Relaxed point defects in Cu2SiSe3 (Imm2)

Each is one defect in a periodic cell, named by the atoms that it adds and removes. Nearby atoms may have rearranged, and its site needn't be the most stable one. Unless it was free, the lattice is the bulk crystal's, which may come from another functional.

One Se vacancy (Cu16Se23Si8, charge -2), relaxed in r2SCAN:
47
Lattice="0 -7.7758 5.5358 0 7.7758 5.5358 -11.5474 0 0" pbc="T T T"
Cu -7.73 0.014 0.039
Cu -3.808 0.016 0.048
Se -7.688 -1.932 1.449
Se -3.846 -1.929 1.456
Se -7.69 1.937 1.474
Se -3.853 1.947 1.471
Si -5.768 -1.969 2.631
Si -5.771 1.935 2.66
Cu -9.691 -2.05 2.791
Cu -1.829 -2.038 2.792
Cu -9.217 1.938 3.28
Cu -2.329 1.936 3.281
Se -5.772 -3.913 4.127
Se -5.769 -0.027 4.127
Se -5.775 3.905 4.127
Se -9.668 -0.108 4.219
Se -1.876 -0.106 4.228
Se -9.672 3.982 4.224
Se -1.874 3.981 4.222
Se -9.707 -3.912 4.26
Se -1.838 -3.909 4.253
Si -11.543 -0.03 5.519
Si -0.001 3.906 5.523
Cu -7.732 -3.902 5.587
Cu -3.811 -3.895 5.579
Cu -7.696 -0.01 5.597
Cu -3.846 -0.005 5.601
Cu -7.701 3.892 5.599
Cu -3.848 3.899 5.597
Si -11.54 -7.416 5.694
Si -0.002 -4.251 5.693
Se -0.001 -1.931 6.832
Se -11.537 5.806 6.843
Se 0.001 1.94 6.893
Se -7.694 -1.963 6.993
Se -3.846 -1.959 6.994
Se -7.688 1.939 6.978
Se -3.857 1.945 6.978
Si -5.77 -1.936 8.167
Si -5.772 1.936 8.171
Cu -9.715 -1.852 8.326
Cu -1.833 -1.85 8.331
Cu -9.634 1.944 8.406
Cu -1.914 1.942 8.406
Se -5.77 0.019 9.662
Se -9.707 0.013 9.788
Se -1.833 0.015 9.795

One Se vacancy (Cu16Se23Si8, charge -1, atomic moments summing to 0.7 μB), loosely relaxed in r2SCAN:
47
Lattice="0 -7.7758 5.5358 0 7.7758 5.5358 -11.5474 0 0" pbc="T T T"
Cu -7.73 -0.004 0.061
Cu -3.817 0.022 0.056
Se -7.681 -1.949 1.458
Se -3.863 -1.932 1.451
Se -7.701 1.932 1.474
Se -3.845 1.952 1.473
Si -5.769 -1.96 2.65
Si -5.772 1.939 2.651
Cu -9.669 -2.038 2.793
Cu -1.877 -2.03 2.789
Cu -9.197 1.938 3.289
Cu -2.351 1.938 3.29
Se -5.766 -3.906 4.127
Se -5.77 -0.006 4.126
Se -5.775 3.892 4.125
Se -9.669 -3.912 4.25
Se -1.871 -3.908 4.24
Se -9.645 -0.109 4.229
Se -1.894 -0.108 4.231
Se -9.653 3.983 4.231
Se -1.893 3.986 4.229
Si -11.543 -0.032 5.489
Si -0.001 3.907 5.495
Si -11.535 -7.473 5.634
Si -0.003 -4.187 5.618
Cu -7.722 -3.908 5.596
Cu -3.811 -3.88 5.599
Cu -7.684 -0.003 5.607
Cu -3.854 0.002 5.604
Cu -7.691 3.883 5.603
Cu -3.857 3.892 5.603
Se -11.538 -1.937 6.849
Se -0.002 1.936 6.88
Se -11.545 5.807 6.874
Se -7.682 -1.96 6.989
Se -3.852 -1.943 7.001
Se -7.692 1.94 6.991
Se -3.855 1.944 6.988
Si -5.771 -1.941 8.182
Si -5.772 1.935 8.173
Cu -9.675 -1.865 8.324
Cu -1.849 -1.853 8.326
Cu -9.638 1.94 8.411
Cu -1.913 1.937 8.411
Se -5.777 0.01 9.664
Se -9.675 0.008 9.779
Se -1.866 0.014 9.793

One Cu vacancy (Cu15Se24Si8, charge -1), loosely relaxed in r2SCAN:
47
Lattice="0 -7.7758 5.5358 0 7.7758 5.5358 -11.5474 0 0" pbc="T T T"
Cu -3.953 0.001 0.092
Se -7.656 -1.824 1.441
Se -7.659 1.815 1.441
Se -3.871 -1.941 1.509
Se -3.873 1.942 1.501
Si -5.816 -1.96 2.677
Si -5.814 1.947 2.674
Cu -9.582 -1.949 2.843
Cu -9.587 1.958 2.842
Cu -1.902 -1.946 2.861
Cu -1.906 1.946 2.859
Se -5.779 -3.909 4.162
Se -9.633 0.002 4.247
Se -5.763 0 4.172
Se -5.78 3.906 4.16
Se -9.623 -3.891 4.251
Se -1.905 -3.891 4.255
Se -1.901 -0.002 4.254
Se -9.621 3.894 4.253
Se -1.91 3.883 4.258
Si -11.535 3.884 5.448
Si -11.534 -3.9 5.45
Si -11.535 -0.007 5.451
Cu -3.867 -3.895 5.638
Cu -7.681 -0.002 5.645
Cu -3.858 0.003 5.643
Cu -3.874 3.908 5.642
Cu -7.682 -3.963 5.691
Cu -7.679 3.956 5.692
Se -11.543 -5.836 6.915
Se -11.534 -1.944 6.933
Se -11.535 1.938 6.932
Se -11.541 5.829 6.915
Se -7.692 -1.969 7.016
Se -3.868 -1.948 7.023
Se -7.691 1.961 7.018
Se -3.867 1.951 7.022
Si -5.782 -1.917 8.232
Si -5.78 1.906 8.231
Cu -9.635 -1.882 8.447
Cu -1.911 -1.94 8.404
Cu -9.635 1.889 8.449
Cu -1.911 1.934 8.405
Se -5.858 -0.001 9.681
Se -1.961 -0.005 9.807
Se -9.577 0.001 9.892
Si -11.539 -0.01 10.934

One Si vacancy (Cu16Se24Si7, charge -4), relaxed in r2SCAN:
47
Lattice="0 -7.7758 5.5358 0 7.7758 5.5358 -11.5474 0 0" pbc="T T T"
Cu -7.712 -0.003 0.072
Cu -3.838 0.002 0.073
Se -7.693 -1.975 1.448
Se -3.856 -1.97 1.444
Se -0.003 -1.899 1.407
Se -11.546 1.9 1.409
Se -7.689 1.969 1.44
Se -3.858 1.973 1.447
Si -5.774 -1.927 2.641
Si -5.775 1.914 2.641
Cu -9.603 -1.792 2.933
Cu -1.954 -1.794 2.937
Cu -9.585 1.797 2.937
Cu -1.942 1.797 2.932
Se -5.766 -3.801 4.141
Se -5.781 -0.002 4.103
Se -5.785 3.797 4.142
Se -1.882 -3.854 4.286
Se -9.659 -3.845 4.29
Se -9.665 3.848 4.284
Se -1.892 3.845 4.286
Se -9.813 0.002 4.375
Se -1.729 0 4.374
Cu -7.782 0.005 5.476
Cu -3.771 0.015 5.451
Si -11.545 -3.858 5.585
Cu -7.682 -3.816 5.648
Cu -3.869 3.822 5.645
Si -0.005 3.851 5.579
Cu -3.847 -3.807 5.656
Cu -7.702 3.81 5.655
Se -0.002 -2.062 6.915
Se 0.001 2.049 6.902
Se -7.703 -1.878 7.03
Se -3.846 -1.86 7.025
Se -7.705 1.868 7.04
Se -3.844 1.876 7.026
Si -5.773 -1.952 8.191
Si -5.77 1.941 8.193
Cu -9.707 -2.016 8.411
Cu -1.843 -2.021 8.411
Cu -9.717 2.027 8.416
Cu -1.835 2.017 8.406
Se -9.68 -0.001 9.749
Se -5.775 -0.004 9.686
Se -1.87 -0.002 9.749
Si -0.001 -0.002 11.039

One Si vacancy (Cu16Se24Si7, charge -2, atomic moments summing to 1.6 μB), relaxed in r2SCAN:
47
Lattice="0 -7.7758 5.5358 0 7.7758 5.5358 -11.5474 0 0" pbc="T T T"
Cu -7.706 -0.007 0.076
Cu -3.845 0.007 0.077
Se -11.522 -1.903 1.392
Se -0.019 1.91 1.389
Se -7.687 -1.966 1.477
Se -3.859 -1.944 1.473
Se -7.683 1.938 1.471
Se -3.859 1.961 1.476
Si -5.774 -1.946 2.68
Si -5.77 1.934 2.682
Cu -1.923 -1.88 2.904
Cu -9.623 1.885 2.897
Cu -9.582 -1.826 2.992
Cu -1.952 1.844 2.967
Se -5.769 -3.876 4.152
Se -5.775 -0.004 4.159
Se -5.783 3.872 4.153
Se -9.669 -3.89 4.265
Se -1.891 -3.864 4.304
Se -9.752 0.04 4.306
Se -1.808 -0.026 4.286
Se -9.657 3.854 4.299
Se -1.879 3.89 4.264
Cu -7.785 -0.047 5.517
Cu -3.765 0.037 5.515
Cu -7.701 -3.879 5.622
Si -11.542 -3.838 5.576
Si -0.009 3.843 5.578
Cu -3.848 3.88 5.622
Cu -3.859 -3.83 5.664
Cu -7.693 3.831 5.666
Se -11.53 -2.013 6.879
Se -0.024 2.016 6.871
Se -7.708 -1.94 7.03
Se -3.845 -1.884 7.03
Se -7.704 1.878 7.027
Se -3.841 1.934 7.027
Si -5.772 -1.944 8.189
Si -5.775 1.936 8.185
Cu -9.72 -2.02 8.413
Cu -1.82 -1.973 8.385
Cu -9.733 1.979 8.375
Cu -1.834 2.019 8.413
Se -9.666 -0.008 9.748
Se -5.774 -0.002 9.688
Se -1.884 0.01 9.753
Si 0 -0.004 11.015

One Si vacancy (Cu16Se24Si7, charge -3, atomic moments summing to 0.8 μB), relaxed in r2SCAN:
47
Lattice="0 -7.7758 5.5358 0 7.7758 5.5358 -11.5474 0 0" pbc="T T T"
Cu -7.709 -0.002 0.078
Cu -3.841 0.003 0.08
Se -11.544 -1.91 1.39
Se -0.002 1.912 1.388
Se -7.688 -1.967 1.468
Se -3.861 -1.955 1.47
Se -7.686 1.952 1.468
Se -3.86 1.964 1.468
Si -5.775 -1.94 2.67
Si -5.772 1.926 2.67
Cu -1.924 -1.859 2.912
Cu -9.605 -1.813 2.941
Cu -1.934 1.83 2.936
Cu -9.623 1.86 2.91
Se -5.774 -0.004 4.149
Se -5.771 -3.854 4.151
Se -5.78 3.848 4.152
Se -9.663 -3.863 4.276
Se -1.887 -3.866 4.292
Se -9.781 0.026 4.308
Se -1.774 -0.018 4.301
Se -9.66 3.861 4.291
Se -1.885 3.865 4.277
Cu -7.795 -0.012 5.504
Cu -3.755 0.021 5.506
Cu -7.698 -3.859 5.635
Si -11.543 -3.845 5.579
Si -0.005 3.84 5.576
Cu -3.851 3.866 5.632
Cu -3.854 -3.826 5.658
Cu -7.695 3.828 5.66
Se -11.538 -2.038 6.896
Se -0.011 2.028 6.886
Se -7.704 -1.913 7.028
Se -3.843 -1.887 7.036
Se -7.707 1.885 7.039
Se -3.845 1.915 7.027
Si -5.774 -1.949 8.191
Si -5.774 1.937 8.191
Cu -9.714 -2.009 8.411
Cu -1.824 -1.997 8.397
Cu -9.73 2.004 8.396
Cu -1.832 2.008 8.408
Se -5.774 -0.003 9.693
Se -9.672 -0.001 9.751
Se -1.88 -0.001 9.753
Si -0.001 -0.004 11.026

One Si vacancy (Cu16Se24Si7, charge -1, atomic moments summing to 2.4 μB), relaxed in r2SCAN:
47
Lattice="0 -7.7758 5.5358 0 7.7758 5.5358 -11.5474 0 0" pbc="T T T"
Cu -7.708 -0.003 0.076
Cu -3.843 0.004 0.08
Se -11.533 -1.906 1.389
Se -0.01 1.906 1.384
Se -7.687 -1.948 1.484
Se -3.864 -1.944 1.475
Se -7.685 1.941 1.473
Se -3.863 1.947 1.483
Si -5.773 -1.946 2.691
Si -5.777 1.938 2.693
Cu -1.934 -1.875 2.917
Cu -9.611 1.878 2.911
Cu -9.585 -1.837 2.973
Cu -1.952 1.867 2.951
Se -5.772 -3.886 4.158
Se -5.778 0.002 4.173
Se -5.78 3.89 4.158
Se -9.669 -3.87 4.272
Se -1.893 -3.877 4.277
Se -9.735 0.032 4.304
Se -1.822 -0.015 4.281
Se -9.652 3.865 4.283
Se -1.882 3.871 4.271
Cu -7.793 -0.007 5.536
Cu -3.755 -0.001 5.526
Cu -7.707 -3.877 5.628
Cu -3.846 -3.861 5.65
Si -0.008 -3.84 5.574
Si -11.542 3.843 5.579
Cu -3.843 3.879 5.63
Cu -7.701 3.859 5.659
Se -11.545 -2.012 6.879
Se -0.004 2.011 6.869
Se -7.707 -1.93 7.02
Se -3.848 -1.913 7.025
Se -7.699 1.907 7.031
Se -3.845 1.924 7.014
Si -5.778 -1.942 8.195
Si -5.769 1.935 8.195
Cu -9.712 -2.001 8.4
Cu -1.828 -1.991 8.387
Cu -9.722 1.996 8.384
Cu -1.837 1.988 8.388
Se -9.663 0.002 9.748
Se -5.773 -0.001 9.689
Se -1.889 -0.007 9.754
Si -0.001 -0.006 11.009

One interstitial Se atom (Cu16Se25Si8, charge -2), loosely relaxed in r2SCAN:
49
Lattice="0 -7.7758 5.5358 0 7.7758 5.5358 -11.5474 0 0" pbc="T T T"
Cu -7.601 0.022 0.093
Cu -3.847 -0.009 0.21
Se -7.65 -1.937 1.447
Se -0.01 -1.933 1.391
Se -4 -1.932 1.593
Si -5.606 2.194 2.502
Cu -9.62 -1.918 2.781
Cu -1.946 -1.911 2.768
Cu -9.531 1.947 2.846
Cu -1.897 2.025 2.865
Si -5.915 -1.831 2.952
Se -5.666 -4.342 3.915
Se -5.634 0.491 3.892
Se -9.661 -3.902 4.146
Se -1.879 -3.869 4.126
Se -1.885 0.011 4.147
Se -5.673 3.949 4.14
Se -9.635 -0.012 4.228
Se -9.67 3.825 4.343
Se -1.921 3.914 4.311
Se -6.65 -1.894 5.08
Si -0.001 -3.908 5.357
Cu -3.862 -3.794 5.431
Si -0.01 0.007 5.373
Cu -3.86 -0.083 5.455
Si -0.023 3.844 5.521
Cu -7.597 3.858 5.634
Cu -7.828 -3.825 5.651
Cu -3.86 3.918 5.758
Cu -8.089 -0.277 6.039
Se -3.7 -5.68 6.838
Se -0.082 -1.957 6.835
Se -11.516 -5.771 6.939
Se -7.61 -5.745 6.937
Se -7.587 1.827 6.918
Se -3.729 1.807 6.859
Se -11.531 1.875 6.941
Se -3.884 -1.949 7.002
Se -7.987 -2.046 7.685
Si -5.618 1.711 8.089
Si -5.822 -1.952 8.283
Cu -9.528 1.885 8.328
Cu -1.935 -1.944 8.397
Cu -1.908 1.891 8.394
Cu -10.188 -1.944 8.732
Se -5.682 -0.073 9.679
Se -1.916 -0.014 9.826
Se -9.659 0.05 9.863
Si -0.017 0.035 11.038

One interstitial Se atom (Cu16Se25Si8, charge -1, atomic moments summing to 0.8 μB), loosely relaxed in r2SCAN:
49
Lattice="0 -7.7758 5.5358 0 7.7758 5.5358 -11.5474 0 0" pbc="T T T"
Cu -7.663 0.01 0.066
Cu -3.852 -0.027 0.183
Se -7.69 -1.934 1.419
Se -0.002 -1.939 1.384
Se -3.949 -1.944 1.574
Si -5.621 2.186 2.49
Cu -9.62 -1.942 2.827
Cu -1.928 -1.897 2.802
Si -5.892 -1.721 2.826
Cu -9.562 1.951 2.841
Cu -1.89 1.992 2.84
Se -5.492 0.486 3.896
Se -5.646 -4.283 3.997
Se -1.839 -3.868 4.134
Se -5.687 3.926 4.137
Se -9.597 -3.897 4.222
Se -9.662 0.005 4.244
Se -1.91 0.019 4.189
Se -9.681 3.817 4.344
Se -1.956 3.886 4.292
Se -6.743 -1.759 4.908
Si -11.519 -3.9 5.381
Si -0.028 0 5.398
Cu -3.794 -3.816 5.452
Si -0.053 3.844 5.504
Cu -7.519 -3.859 5.587
Cu -3.799 -0.017 5.601
Cu -7.625 3.86 5.61
Cu -3.875 3.902 5.738
Cu -8.17 -0.223 6.115
Se -3.709 -5.71 6.838
Se -11.513 -5.805 6.914
Se -7.63 -5.792 6.945
Se -0.084 -1.962 6.874
Se -0.008 1.894 6.939
Se -3.924 -1.96 6.98
Se -7.636 1.868 6.965
Se -3.795 1.868 6.981
Se -7.952 -2.169 7.53
Si -5.705 1.724 8.174
Si -5.818 -1.978 8.272
Cu -1.985 -1.968 8.387
Cu -9.587 1.936 8.359
Cu -1.905 1.887 8.423
Cu -10.06 -1.966 8.673
Se -5.73 -0.099 9.685
Se -9.665 0.039 9.819
Se -1.936 -0.037 9.811
Si -0.024 0.006 11.006

One interstitial Cu atom (Cu17Se24Si8, charge +1), relaxed in r2SCAN:
49
Lattice="0 -7.7758 5.5358 0 7.7758 5.5358 -11.5474 0 0" pbc="T T T"
Cu -7.648 -0.009 0.097
Cu -3.846 0.023 0.116
Se -0.001 -1.922 1.382
Se -7.682 -1.932 1.484
Se -3.854 -1.933 1.472
Se -7.681 1.959 1.503
Se -3.848 1.963 1.479
Si -5.759 -1.892 2.667
Si -5.742 1.958 2.689
Cu -9.64 -1.89 2.844
Cu -1.907 -1.936 2.858
Cu -9.653 1.974 2.875
Cu -1.907 1.952 2.875
Se -5.736 -3.845 4.143
Cu -7.757 -5.786 4.206
Se -1.911 -3.878 4.238
Se -9.656 -3.838 4.241
Se -9.628 0.027 4.248
Se -5.764 0.031 4.153
Se -1.917 0.002 4.24
Se -5.766 3.892 4.155
Se -1.918 3.9 4.241
Se -9.626 3.91 4.254
Si -0.004 0.002 5.43
Si -0.005 3.915 5.431
Si -0.023 -3.88 5.466
Cu -3.846 -3.877 5.638
Cu -7.678 0.002 5.621
Cu -3.861 0.014 5.634
Cu -7.677 3.915 5.63
Cu -3.862 3.897 5.634
Cu -7.667 -3.825 5.67
Se -0.001 -5.813 6.93
Se 0.001 -1.926 6.919
Se -0.047 1.964 6.884
Se -7.68 -1.909 7.035
Se -3.849 -1.933 7.008
Se -7.671 1.952 7.005
Se -3.84 1.955 7.009
Si -5.751 -1.972 8.206
Si -5.74 1.953 8.213
Cu -9.734 1.975 8.323
Cu -9.641 -1.944 8.389
Cu -1.905 -1.94 8.397
Cu -1.911 1.949 8.414
Se -5.721 -0.016 9.67
Se -9.653 0.006 9.772
Se -1.914 0.003 9.78
Si -0.02 0.021 10.999

One interstitial Si atom (Cu16Se24Si9, charge +2), relaxed in r2SCAN:
49
Lattice="0 -7.7758 5.5358 0 7.7758 5.5358 -11.5474 0 0" pbc="T T T"
Cu -7.665 0.048 0.049
Cu -3.872 -0.057 0.179
Se -3.788 1.925 1.485
Se -7.643 1.951 1.481
Se -3.982 -1.949 1.605
Si -5.695 2.054 2.666
Si -5.93 -1.95 2.825
Cu -9.619 -1.928 2.766
Cu -9.617 2.035 2.79
Cu -1.951 -1.962 2.853
Cu -1.88 1.984 2.912
Se -5.691 0.217 4.132
Se -5.725 3.944 4.148
Se -5.696 -4.105 4.163
Se -9.681 -3.952 4.21
Se -1.906 -3.904 4.219
Se -1.901 -0.01 4.21
Se -9.669 0.085 4.215
Se -9.63 3.871 4.273
Se -1.942 3.916 4.281
Si -7.876 -1.934 4.369
Si -0.02 3.878 5.444
Si -0.063 -3.881 5.485
Si -0.056 -0.005 5.477
Cu -7.656 -3.898 5.629
Cu -3.82 -3.936 5.649
Cu -7.626 0.022 5.637
Cu -3.818 0.034 5.621
Cu -7.648 3.845 5.588
Cu -3.87 3.941 5.711
Se -0.003 -5.816 6.923
Se -11.536 -1.941 6.928
Se -0.019 1.936 6.922
Se -7.695 5.834 6.868
Se -0.038 5.837 6.91
Se -3.834 -1.944 6.957
Se -7.649 1.942 7.024
Se -3.811 1.945 7.01
Se -7.72 -1.939 7.128
Si -5.686 -1.942 8.226
Si -5.702 1.836 8.214
Cu -9.629 1.869 8.326
Cu -1.906 -1.944 8.394
Cu -1.9 1.888 8.436
Cu -9.727 -1.942 8.492
Se -5.736 -0.054 9.694
Se -9.641 0.025 9.801
Se -1.947 -0.034 9.817
Si -0.025 0.009 10.977

One interstitial Si atom (Cu16Se24Si9, charge +1, atomic moments summing to 0.7 μB), loosely relaxed in r2SCAN:
49
Lattice="0 -7.7758 5.5358 0 7.7758 5.5358 -11.5474 0 0" pbc="T T T"
Cu -7.673 0.056 0.063
Cu -3.868 -0.045 0.186
Se -11.538 -1.937 1.387
Se -3.806 1.947 1.491
Se -7.657 1.968 1.487
Se -3.944 -1.948 1.608
Si -5.711 2.098 2.676
Si -5.883 -1.951 2.848
Cu -9.566 -1.929 2.837
Cu -1.911 -1.946 2.845
Cu -9.638 2.036 2.795
Cu -1.892 1.979 2.92
Se -5.689 -4.197 4.131
Se -5.689 0.311 4.117
Se -9.717 -3.987 4.219
Se -1.935 -3.885 4.221
Se -1.94 -0.01 4.221
Se -9.711 0.116 4.227
Se -5.732 3.966 4.164
Si -7.727 -1.936 4.343
Se -9.637 3.892 4.26
Se -1.94 3.916 4.287
Si -0.012 3.886 5.449
Si -0.075 -3.906 5.461
Si -0.073 0.018 5.458
Cu -7.64 -3.919 5.58
Cu -3.848 -3.926 5.64
Cu -7.618 0.024 5.603
Cu -3.85 0.032 5.632
Cu -7.666 3.836 5.604
Cu -3.868 3.929 5.72
Se -0.021 -5.82 6.924
Se -0.012 -1.943 6.9
Se -0.024 1.938 6.926
Se -7.672 5.834 6.885
Se -3.85 -1.944 6.958
Se -7.657 1.921 7.024
Se -3.819 1.933 7.024
Se -7.699 -1.953 7.112
Si -5.698 -1.947 8.237
Si -5.715 1.786 8.221
Cu -9.636 1.866 8.332
Cu -9.727 -1.941 8.435
Cu -1.913 -1.947 8.386
Cu -1.904 1.905 8.446
Se -5.737 -0.081 9.703
Se -9.643 0.004 9.791
Se -1.944 -0.033 9.817
Si -0.017 -0.001 10.98

Se in place of one Cu atom (Cu15Se25Si8, charge +1), relaxed in r2SCAN:
48
Lattice="0 -7.7758 5.5358 0 7.7758 5.5358 -11.5474 0 0" pbc="T T T"
Cu -3.944 0.002 0.051
Se -8.211 -0.064 0.701
Se -3.826 -1.924 1.454
Se -3.838 1.907 1.473
Se -7.717 2.18 1.726
Se -7.713 -2.233 1.797
Si -5.641 -1.996 2.76
Cu -1.872 -1.935 2.849
Si -5.671 1.963 2.754
Cu -1.888 1.935 2.864
Cu -9.845 -1.988 3.027
Cu -9.792 2.015 2.997
Se -5.719 3.946 4.139
Se -5.689 -3.958 4.153
Se -1.883 -3.895 4.216
Se -5.758 -0.006 4.171
Se -1.897 -0.005 4.238
Se -1.889 3.9 4.204
Se -9.619 -3.946 4.304
Se -9.65 0.014 4.263
Se -9.621 3.961 4.298
Si -0.013 3.909 5.447
Si -0.008 -3.914 5.458
Si -0.007 0.001 5.46
Cu -7.602 -3.895 5.61
Cu -3.801 -3.938 5.643
Cu -7.685 -0.004 5.622
Cu -3.845 0.003 5.619
Cu -7.617 3.907 5.613
Cu -3.827 3.925 5.604
Se -0.007 -5.846 6.903
Se -11.543 -1.959 6.902
Se -3.805 -1.965 6.944
Se -3.803 1.971 6.936
Se -0.002 1.968 6.903
Se -0.001 5.851 6.889
Se -7.64 -1.955 6.972
Se -7.635 1.948 6.965
Si -5.698 -1.893 8.146
Si -5.693 1.887 8.141
Cu -9.614 -1.988 8.315
Cu -9.609 2.012 8.31
Cu -1.891 -1.925 8.377
Cu -1.904 1.941 8.38
Se -9.785 0.016 9.557
Se -5.764 0.001 9.559
Se -1.973 0.005 9.764
Si -0.049 0.004 10.926

Se in place of one Si atom (Cu16Se25Si7, charge +1, atomic moments summing to 0.8 μB), loosely relaxed in r2SCAN:
48
Lattice="0 -7.7758 5.5358 0 7.7758 5.5358 -11.5474 0 0" pbc="T T T"
Cu -7.697 0.002 0.083
Cu -3.851 0.004 0.083
Se -11.538 -1.854 1.362
Se -11.546 1.844 1.361
Se -7.677 -1.954 1.454
Se -3.869 -1.945 1.465
Se -7.671 1.949 1.464
Se -3.858 1.954 1.457
Si -5.776 -1.956 2.675
Si -5.762 1.957 2.672
Cu -9.607 -1.963 2.84
Cu -1.918 -2.004 2.825
Cu -9.62 1.992 2.828
Cu -1.924 1.963 2.843
Se -5.779 -3.89 4.144
Se -9.555 0.014 4.111
Se -5.766 0.004 4.142
Se -1.983 -0.025 4.107
Se -5.764 3.9 4.141
Se -1.909 -3.851 4.326
Se -9.641 -3.831 4.32
Se -9.629 3.845 4.314
Se -1.905 3.832 4.322
Se -11.546 -0.006 5.419
Si -11.541 3.955 5.549
Si 0.001 -3.963 5.555
Cu -7.678 -3.874 5.643
Cu -3.888 -3.856 5.64
Cu -7.711 -0.001 5.604
Cu -3.819 0.009 5.604
Cu -7.661 3.859 5.639
Cu -3.866 3.881 5.647
Se -7.695 -1.937 7.018
Se -3.862 -1.925 7.016
Se -7.681 1.928 7.016
Se -3.849 1.942 7.021
Se -11.528 2.341 7.138
Se -0.015 -2.356 7.154
Si -5.776 -1.926 8.215
Si -5.767 1.931 8.218
Cu -9.599 -2.016 8.441
Cu -1.973 -2.025 8.449
Cu -9.576 2.028 8.447
Cu -1.941 2.017 8.439
Se -9.623 0 9.741
Se -5.774 0.006 9.69
Se -1.921 -0.004 9.743
Si -11.546 -0.007 10.938

Cu in place of one Se atom (Cu17Se23Si8, charge +1), loosely relaxed in r2SCAN:
48
Lattice="0 -7.7758 5.5358 0 7.7758 5.5358 -11.5474 0 0" pbc="T T T"
Cu -7.725 -0.018 0.07
Cu -3.825 0.006 0.075
Si -11.538 0.064 0.175
Se -7.683 1.938 1.44
Se -3.862 1.956 1.444
Se -7.689 -1.96 1.451
Se -3.858 -1.939 1.461
Cu -11.545 1.947 1.484
Si -5.773 -1.957 2.658
Si -5.773 1.945 2.667
Cu -9.633 -2.036 2.831
Cu -1.908 -2.033 2.825
Cu -9.406 1.941 3.056
Cu -2.137 1.942 3.056
Se -5.761 -3.887 4.126
Se -5.765 0.006 4.13
Se -5.771 3.891 4.128
Se -9.631 -0.07 4.194
Se -1.887 -0.071 4.182
Se -9.656 3.95 4.186
Se -1.907 3.954 4.192
Se -9.684 -3.89 4.314
Se -1.858 -3.893 4.298
Si -11.537 0.021 5.437
Si -0.008 3.856 5.442
Cu -7.713 -3.885 5.604
Cu -3.811 -3.862 5.611
Cu -7.694 0.009 5.61
Cu -3.819 0.032 5.596
Cu -7.716 3.864 5.595
Cu -3.842 3.883 5.612
Si -0.004 -3.95 5.704
Se -0.003 -1.822 6.892
Se -11.541 1.936 6.887
Se -11.542 5.703 6.9
Se -7.681 -1.946 6.993
Se -3.858 -1.922 6.988
Se -7.72 1.944 7.022
Se -3.824 1.949 7.028
Si -5.77 -1.926 8.196
Si -5.774 1.946 8.18
Cu -9.637 -1.862 8.356
Cu -1.911 -1.848 8.363
Cu -9.647 1.941 8.493
Cu -1.89 1.936 8.483
Se -5.773 0.013 9.665
Se -9.688 -0.009 9.841
Se -1.859 -0.003 9.856

Cu in place of one Se atom (Cu17Se23Si8, charge -1), loosely relaxed in r2SCAN:
48
Lattice="0 -7.7758 5.5358 0 7.7758 5.5358 -11.5474 0 0" pbc="T T T"
Cu -7.731 -0.015 0.04
Cu -3.87 0.005 0.041
Si -0.029 0.075 0.176
Se -7.714 -1.96 1.431
Se -3.879 -1.946 1.438
Se -7.725 1.929 1.436
Se -3.886 1.96 1.423
Cu -0.016 1.95 1.461
Si -5.798 -1.971 2.62
Si -5.802 1.94 2.624
Cu -9.654 -2.04 2.819
Cu -1.918 -2.041 2.813
Cu -2.159 1.934 3.053
Cu -9.456 1.954 3.061
Se -5.808 -3.903 4.109
Se -5.798 -0.007 4.097
Se -5.804 3.894 4.1
Se -9.681 -0.064 4.175
Se -1.916 -0.072 4.18
Se -1.916 3.944 4.174
Se -9.687 3.964 4.182
Se -9.726 -3.885 4.307
Se -1.877 -3.899 4.292
Si -0.024 0.023 5.436
Si -0.029 3.861 5.442
Cu -7.737 -3.89 5.596
Cu -3.873 -3.861 5.563
Cu -7.715 0.015 5.575
Cu -3.878 0.024 5.572
Cu -7.726 3.863 5.577
Cu -3.88 3.883 5.57
Si -0.033 -3.959 5.704
Se -0.02 -1.799 6.883
Se -0.016 1.944 6.879
Se -0.017 5.687 6.893
Se -7.716 -1.938 6.972
Se -3.875 -1.93 6.975
Se -7.746 1.938 7.002
Se -3.859 1.95 6.996
Si -5.798 -1.928 8.156
Si -5.801 1.94 8.157
Cu -9.669 -1.833 8.349
Cu -1.917 -1.852 8.354
Cu -1.913 1.937 8.438
Cu -9.677 1.952 8.464
Se -5.803 0.015 9.644
Se -9.729 0.008 9.842
Se -1.873 0 9.835

Cu in place of one Se atom (Cu17Se23Si8, charge -3), loosely relaxed in r2SCAN:
48
Lattice="0 -7.7758 5.5358 0 7.7758 5.5358 -11.5474 0 0" pbc="T T T"
Cu -7.73 0.059 0.1
Si -0.026 0.122 0.093
Se -7.68 -1.973 1.446
Se -3.906 -1.906 1.442
Se -3.179 1.96 1.437
Se -8.105 1.94 1.491
Si -5.779 1.911 1.982
Si -5.788 -1.929 2.702
Cu -9.617 -1.932 2.848
Cu -1.917 -1.943 2.755
Cu -10.048 1.93 2.808
Cu -1.943 1.954 3.396
Se -5.813 -0.034 4.041
Se -5.802 3.904 4.022
Se -5.755 -3.926 4.173
Se -9.671 -3.845 4.249
Se -1.82 -3.83 4.179
Se -9.697 0.024 4.236
Se -9.728 3.855 4.21
Se -1.912 -0.129 4.334
Se -1.925 4.023 4.355
Si -11.542 -0.032 5.538
Cu -7.693 3.883 5.521
Si -0.003 3.913 5.546
Cu -3.792 -7.663 5.603
Si -11.534 -4.007 5.616
Cu -3.768 -3.966 5.592
Cu -7.715 -3.948 5.635
Cu -7.674 0 5.585
Cu -3.973 -0.01 5.594
Cu -3.994 3.909 5.609
Cu -0.577 -5.82 6.826
Se -11.512 -1.916 6.908
Se -0.016 1.942 6.931
Se -11.518 5.812 6.917
Se -3.905 -1.969 6.981
Se -7.689 -1.937 7.004
Se -3.888 1.945 7.003
Se -7.701 1.957 7.001
Si -5.79 -1.969 8.241
Si -5.794 1.94 8.22
Cu -1.911 -1.951 8.278
Cu -9.634 -1.937 8.409
Cu -1.944 1.934 8.45
Cu -9.637 1.953 8.457
Se -1.845 -0.074 9.724
Se -5.776 0.044 9.711
Se -9.699 -0.021 9.801
